Relaxed point defects in ThBa2Te4 (I-42d)

Each is one defect in a periodic cell, named by the atoms that it adds and removes. Nearby atoms may have rearranged, and its site needn't be the most stable one. Unless it was free, the lattice is the bulk crystal's, which may come from another functional.

Th in place of one Ba atom (Ba15Te32Th9, charge +2), loosely relaxed in r2SCAN+rVV10:
56
Lattice="-9.8819 9.8819 0 9.8819 9.8819 0 0 9.8819 -10.1638" pbc="T T T"
Th 0.044 19.74 -10.155
Th 0.011 9.892 -10.118
Te 6.77 19.039 -9.764
Te 3.154 20.447 -9.768
Te -3.137 19.232 -9.714
Te -6.619 20.531 -9.745
Ba -6.062 17.32 -8.917
Ba 3.82 17.264 -8.898
Th -3.747 22.227 -8.881
Ba 6.066 22.234 -8.905
Te 6.737 15.344 -8.079
Te 3.26 14.054 -8.043
Te -3.12 15.545 -8.042
Te 3.148 24.018 -8.036
Th 0.001 14.818 -7.676
Th 0.043 24.731 -7.633
Te 0.671 8.095 -7.264
Te -0.71 11.707 -7.259
Te 0.688 17.946 -7.264
Te -0.758 21.586 -7.31
Ba -2.484 8.804 -6.314
Ba 2.452 11.016 -6.324
Ba -2.455 18.639 -6.311
Ba 2.451 20.887 -6.33
Te 5.692 11.791 -5.724
Te 4.249 17.941 -5.481
Te -5.642 18.009 -5.458
Te -4.286 11.77 -5.333
Th -4.963 14.915 -5.248
Th 4.923 14.826 -5.134
Te -8.066 14.143 -4.764
Te 1.796 14.148 -4.79
Te 8.057 15.52 -4.795
Te -1.845 15.482 -4.74
Ba 1.098 7.408 -3.81
Ba -1.131 12.342 -3.802
Ba 1.104 17.292 -3.81
Ba -1.126 22.242 -3.831
Te 1.806 10.558 -2.875
Te -1.85 19.097 -2.893
Te 1.798 20.437 -2.852
Te -1.827 9.18 -2.837
Th -4.96 9.88 -2.498
Th 4.914 9.799 -2.415
Te 5.59 12.941 -2.292
Te 4.241 6.69 -2.195
Te 4.243 16.643 -2.165
Te -4.185 12.893 -1.868
Ba 2.463 3.812 -1.312
Ba -2.481 6.028 -1.321
Ba 2.448 13.701 -1.305
Ba -2.456 15.948 -1.322
Te -0.695 3.116 -0.378
Te 0.684 6.727 -0.363
Te 0.691 16.64 -0.36
Te -0.749 12.997 -0.319
